Relaxed point defects in InAs2LiCa2Te (C2/m)

Each is one defect in a periodic cell, named by the atoms that it adds and removes. Nearby atoms may have rearranged, and its site needn't be the most stable one. Unless it was free, the lattice is the bulk crystal's, which may come from another functional.

One Te vacancy (As24Ca24In12Li12Te11, net moment 1 μB), relaxed in r2SCAN+rVV10:
83
Lattice="0 13.0555 0 -9.9983 -19.5832 -7.5746 -1.7004 0 15.0179" pbc="T T T"
In -9.226 -15.226 -6.125
In -9.226 -10.884 -6.125
In -9.234 -6.528 -6.131
As -8.463 -13.055 -4.764
As -8.439 -8.69 -4.775
As -8.439 -4.365 -4.775
Ca -6.887 -10.883 -3.342
Ca -6.956 -6.528 -3.293
Ca -6.887 -2.172 -3.342
Li -9.661 -17.406 -2.459
Li -9.654 -13.055 -2.454
Li -9.661 -8.704 -2.459
Te -5.182 -8.678 -1.929
Te -5.182 -4.377 -1.929
Te -5.187 0 -1.886
As -8.969 -15.232 -1.09
As -8.969 -10.879 -1.09
As -8.98 -6.528 -1.089
Ca -3.43 -2.18 -0.428
Ca -3.43 2.18 -0.428
Ca -3.422 6.528 -0.421
Ca -7.417 -8.701 0.345
Ca -7.417 -4.354 0.345
Ca -7.416 -13.055 0.351
As -1.879 0 1.012
As -1.872 4.349 1.019
As -1.872 8.707 1.019
In -10.069 -15.227 1.384
In -10.069 -10.884 1.384
In -10.076 -6.528 1.389
Te -5.653 -6.528 1.806
Te -5.654 -2.186 1.806
Te -5.654 2.186 1.806
Li -1.187 2.171 2.368
Li -1.18 6.528 2.375
Li -1.187 10.884 2.368
As -9.314 -13.055 2.75
As -9.315 -8.706 2.744
As -9.315 -4.349 2.744
Ca -3.962 -4.355 3.278
Ca -3.963 0 3.268
Ca -3.962 4.355 3.278
Ca -7.728 -10.874 4.17
Ca -7.737 -6.528 4.159
Ca -7.728 -2.181 4.17
As -2.369 -2.177 4.68
As -2.369 2.177 4.68
As -2.367 6.528 4.685
Li -10.522 -17.406 5.036
Li -10.516 -13.055 5.041
Li -10.522 -8.704 5.036
Te -6.037 0 5.632
Te -6.045 -8.672 5.683
Te -6.045 -4.383 5.683
In -1.611 4.347 6.048
In -1.611 8.709 6.048
In -1.627 0 6.052
As -9.832 -15.223 6.409
As -9.832 -10.888 6.409
As -9.813 -6.528 6.418
Ca -4.266 -2.174 7.083
Ca -4.266 2.174 7.083
Ca -4.211 6.528 7.055
Ca -8.328 -8.739 7.82
Ca -8.328 -4.317 7.82
Ca -8.268 -13.055 7.856
As -2.723 0 8.529
As -2.731 4.356 8.526
As -2.731 8.699 8.526
Te -6.509 -2.224 9.31
Te -6.509 2.224 9.31
Li -2.024 2.175 9.889
Li -2.024 6.528 9.885
Li -2.024 10.88 9.889
Ca -4.761 -4.324 10.791
Ca -4.817 0 10.766
Ca -4.761 4.324 10.791
As -3.223 -2.173 12.193
As -3.223 2.173 12.193
As -3.238 6.528 12.178
In -2.476 0 13.564
In -2.481 4.351 13.56
In -2.481 8.704 13.56
